Relaxed surfaces of Mo4N3 (P63/mmc)

Miller indices refer to the conventional cell with roughly a = 2.9 Å, c = 21.3 Å. A slab's termination, or an adsorbate's site, needn't be the most stable one. Unless it was free, the lattice is the bulk crystal's, which may come from another functional.

A (0001) slab (16 Mo and 12 N atoms), relaxed in r2SCAN:
28
Lattice="2.8814 0 0 0 4.9907 0 0 0 35.7722" pbc="T T F"
N 1.441 4.204 7.514
Mo 1.441 0.788 8.641
Mo 0 3.358 8.636
N 0 1.658 10.019
N 1.441 4.158 10.077
Mo 1.441 0.841 11.428
Mo 0 3.325 11.456
Mo 0 1.66 13.675
Mo 1.441 4.157 13.673
N 1.441 0.828 15.098
N 0 3.323 15.096
Mo 0 1.659 16.48
Mo 1.441 4.153 16.482
N 1.441 0.827 17.888
N 0 3.322 17.885
Mo 0 1.657 19.29
Mo 1.441 4.154 19.292
N 1.441 0.827 20.676
N 0 3.324 20.674
Mo 0 1.661 22.099
Mo 1.441 4.156 22.097
Mo 1.441 0.83 24.316
Mo 0 3.336 24.344
N 0 1.663 25.696
N 1.441 4.153 25.753
Mo 1.441 0.862 27.136
Mo 0 3.284 27.131
N 0 1.709 28.258

A (0001) slab (8 Mo and 6 N atoms), relaxed in r2SCAN with the first 7 atoms held:
14
Lattice="2.8814 0 0 -1.4407 2.4953 0 0 0 34.3658" pbc="T T F"
Mo 0 1.664 13.656
N 1.441 0.832 15.129
Mo 0 1.664 16.48
N 1.441 0.832 17.886
Mo 0 1.664 19.292
N 1.441 0.832 20.644
Mo 0 1.664 22.116
N 0 1.664 7.458
Mo 1.441 0.832 8.564
N 0 1.664 10.047
Mo 1.441 0.832 11.405
Mo 1.441 0.832 24.315
N 0 1.664 25.743
Mo 1.441 0.832 27.075

A (10-10) slab (40 Mo and 30 N atoms), relaxed in r2SCAN:
70
Lattice="2.8814 0 0 0 21.1922 0 0 0 25.3931" pbc="T T F"
Mo 1.441 1.07 7.375
Mo 1.441 3.891 7.414
Mo 1.441 6.705 7.414
Mo 1.441 9.526 7.375
N 1.441 13.176 7.514
N 1.441 15.894 7.493
N 1.441 18.613 7.514
N 0 5.298 8.014
N 0 2.478 8.079
N 0 8.119 8.079
Mo 0 11.748 8.143
Mo 0 20.041 8.143
Mo 0 14.509 8.174
Mo 0 17.279 8.174
Mo 0 1.1 9.735
Mo 0 3.893 9.74
Mo 0 6.703 9.74
Mo 0 9.496 9.735
N 0 13.167 9.869
N 0 15.894 9.862
N 0 18.621 9.869
N 1.441 2.524 10.586
N 1.441 5.298 10.577
N 1.441 8.073 10.586
Mo 1.441 11.704 10.613
Mo 1.441 20.084 10.613
Mo 1.441 14.501 10.678
Mo 1.441 17.287 10.678
Mo 1.441 3.889 12.243
Mo 1.441 6.707 12.243
Mo 1.441 1.064 12.261
Mo 1.441 9.532 12.261
N 1.441 13.13 12.326
N 1.441 15.894 12.327
N 1.441 18.659 12.326
N 0 2.534 13.068
N 0 5.298 13.066
N 0 8.062 13.068
Mo 0 11.66 13.132
Mo 0 20.128 13.132
Mo 0 14.485 13.15
Mo 0 17.303 13.15
Mo 0 3.905 14.715
Mo 0 6.691 14.715
Mo 0 1.108 14.78
Mo 0 9.488 14.78
N 0 13.12 14.808
N 0 15.894 14.816
N 0 18.669 14.808
N 1.441 2.571 15.524
N 1.441 5.298 15.531
N 1.441 8.025 15.524
Mo 1.441 11.697 15.658
Mo 1.441 14.489 15.653
Mo 1.441 17.299 15.653
Mo 1.441 20.092 15.658
Mo 1.441 3.913 17.219
Mo 1.441 6.683 17.219
Mo 1.441 1.151 17.25
Mo 1.441 9.445 17.25
N 1.441 13.074 17.314
N 1.441 18.715 17.314
N 1.441 15.894 17.379
N 0 2.58 17.879
N 0 5.298 17.901
N 0 8.017 17.879
Mo 0 11.666 18.019
Mo 0 14.487 17.979
Mo 0 17.301 17.979
Mo 0 20.122 18.019

A (10-11) slab (40 Mo and 30 N atoms), relaxed in r2SCAN:
70
Lattice="2.8814 0 0 1.4407 21.3386 0 0 0 27.2029" pbc="T T F"
N 1.44 12.93 7.548
N 1.441 15.639 7.829
Mo 2.881 11.499 8.124
N 1.44 18.347 8.16
Mo 2.881 14.199 8.335
Mo 2.881 0.649 8.437
Mo 2.881 16.95 8.672
Mo 2.881 3.436 8.771
Mo 2.881 19.69 8.95
Mo 2.881 6.252 9.115
N 1.441 1.973 9.3
Mo 2.881 9.132 9.291
N 1.441 4.765 9.531
N 1.44 7.601 9.837
N 2.881 12.618 9.878
N 2.881 15.369 10.178
Mo 1.441 11.103 10.501
N 2.881 18.076 10.507
Mo 1.441 0.41 10.782
Mo 1.441 13.888 10.823
Mo 1.441 3.189 11.097
Mo 1.44 16.657 11.155
Mo 1.441 5.983 11.409
Mo 1.441 19.453 11.408
Mo 1.44 8.751 11.73
N 2.881 1.733 11.787
N 2.881 4.49 12.083
N 1.441 12.358 12.338
N 2.881 7.246 12.401
N 1.441 15.092 12.636
Mo 2.882 10.792 12.978
N 1.441 17.836 12.951
Mo 2.881 0.086 13.287
Mo 2.881 13.599 13.294
Mo 2.881 2.9 13.584
Mo 2.881 16.396 13.619
Mo 2.881 5.697 13.909
Mo 2.881 19.21 13.916
Mo 2.881 8.504 14.225
N 1.441 1.46 14.252
N 1.441 4.204 14.567
N 2.882 12.05 14.801
N 1.441 6.938 14.865
N 2.881 14.806 15.119
N 2.881 17.563 15.416
Mo 1.441 10.545 15.473
Mo 1.441 13.313 15.794
Mo 2.881 21.182 15.795
Mo 1.441 2.639 16.047
Mo 1.441 16.107 16.106
Mo 1.441 5.408 16.38
Mo 1.441 18.886 16.421
N 2.882 1.22 16.696
Mo 1.44 8.193 16.702
N 2.881 3.927 17.025
N 2.881 6.678 17.325
N 1.441 11.694 17.366
N 1.441 14.531 17.672
Mo 2.882 10.164 17.911
N 1.441 17.323 17.903
Mo 2.882 13.044 18.088
Mo 1.441 20.945 18.253
Mo 2.881 15.86 18.432
Mo 2.882 2.346 18.531
Mo 2.881 18.647 18.766
Mo 2.881 5.097 18.868
N 1.441 0.949 19.043
Mo 2.881 7.797 19.079
N 1.441 3.657 19.374
N 1.441 6.366 19.655

A (20-21) slab (72 Mo and 54 N atoms), relaxed in r2SCAN:
126
Lattice="2.8814 0 0 1.4407 42.4578 0 0 0 26.3213" pbc="T T F"
N 1.441 13.047 7.566
N 1.441 15.767 7.678
N 1.441 18.492 7.846
Mo 1.441 22.143 7.907
Mo 1.441 24.961 8.088
Mo 2.881 11.652 8.227
Mo 1.441 27.773 8.238
Mo 2.881 14.36 8.274
Mo 2.881 17.128 8.441
Mo 1.441 30.613 8.361
Mo 2.881 19.882 8.553
N 2.881 23.515 8.682
N 2.881 26.334 8.763
N 1.441 34.246 8.763
N 1.441 36.963 8.909
N 2.881 29.158 8.957
N 1.441 39.678 9.099
Mo 2.881 0.861 9.161
Mo 2.881 3.668 9.328
Mo 2.881 32.785 9.287
Mo 2.881 6.504 9.522
Mo 2.881 9.377 9.548
Mo 2.881 35.541 9.506
Mo 2.881 38.304 9.676
Mo 2.881 41.064 9.805
N 1.441 2.23 9.935
N 2.881 12.875 9.909
N 1.441 5.038 10.009
N 2.881 15.64 10.041
N 1.441 7.88 10.191
N 2.881 18.365 10.205
Mo 2.881 22.047 10.262
Mo 2.881 24.838 10.413
Mo 1.441 11.399 10.629
Mo 2.881 27.644 10.557
Mo 2.881 30.432 10.699
Mo 1.441 14.2 10.774
Mo 1.441 16.987 10.936
Mo 1.441 19.791 11.022
N 2.881 34.105 11.113
N 1.441 23.424 11.186
N 1.441 26.195 11.322
N 2.881 36.818 11.277
N 2.881 39.543 11.445
Mo 1.441 0.759 11.519
N 1.441 28.965 11.469
Mo 1.441 3.556 11.657
Mo 1.441 6.362 11.822
Mo 1.441 32.589 11.759
Mo 1.441 9.151 12.036
Mo 1.441 35.379 11.995
Mo 1.441 38.162 12.165
Mo 1.441 40.97 12.273
N 2.881 2.135 12.428
N 1.441 12.764 12.38
N 1.441 15.519 12.509
N 2.881 4.908 12.577
N 1.441 18.276 12.657
N 2.881 7.678 12.759
Mo 1.441 21.877 12.782
Mo 1.441 24.7 12.913
Mo 2.881 11.241 13.118
Mo 1.441 27.511 13.064
Mo 1.441 30.337 13.203
Mo 2.881 14.066 13.258
Mo 2.881 16.878 13.408
Mo 2.881 19.701 13.539
N 1.441 33.9 13.563
N 2.881 23.301 13.664
N 1.441 36.67 13.745
N 2.881 26.059 13.812
N 2.881 28.814 13.942
N 1.441 39.443 13.893
Mo 2.881 0.608 14.048
Mo 2.881 3.416 14.156
Mo 2.881 6.199 14.326
Mo 2.881 32.427 14.285
Mo 2.881 35.216 14.499
Mo 2.881 8.988 14.562
Mo 2.881 38.021 14.664
Mo 2.881 40.819 14.803
N 1.441 2.035 14.876
N 2.881 12.613 14.852
N 1.441 4.76 15.044
N 2.881 15.383 14.999
N 2.881 18.154 15.135
N 1.441 7.473 15.209
Mo 2.881 21.787 15.299
Mo 2.881 24.591 15.385
Mo 2.881 27.377 15.548
Mo 1.441 11.146 15.622
Mo 2.881 30.179 15.692
Mo 1.441 13.934 15.764
Mo 1.441 16.74 15.908
Mo 1.441 19.53 16.06
N 1.441 23.213 16.116
N 2.881 33.697 16.13
N 1.441 25.938 16.28
N 2.881 36.54 16.313
N 1.441 28.703 16.412
N 2.881 39.348 16.387
Mo 1.441 0.514 16.517
Mo 1.441 3.274 16.645
Mo 1.441 6.037 16.815
Mo 1.441 32.2 16.773
Mo 1.441 35.074 16.799
Mo 1.441 8.793 17.035
Mo 1.441 37.91 16.993
N 2.881 1.9 17.223
Mo 1.441 40.717 17.161
N 2.881 4.615 17.412
N 1.441 12.419 17.364
N 2.881 7.332 17.559
N 1.441 15.243 17.558
N 1.441 18.063 17.639
Mo 1.441 21.696 17.768
Mo 1.441 24.45 17.88
Mo 2.881 10.965 17.961
Mo 1.441 27.217 18.047
Mo 2.881 13.805 18.083
Mo 1.441 29.926 18.095
Mo 2.881 16.617 18.234
Mo 2.881 19.435 18.414
N 2.881 23.085 18.475
N 2.881 25.811 18.643
N 2.881 28.531 18.755
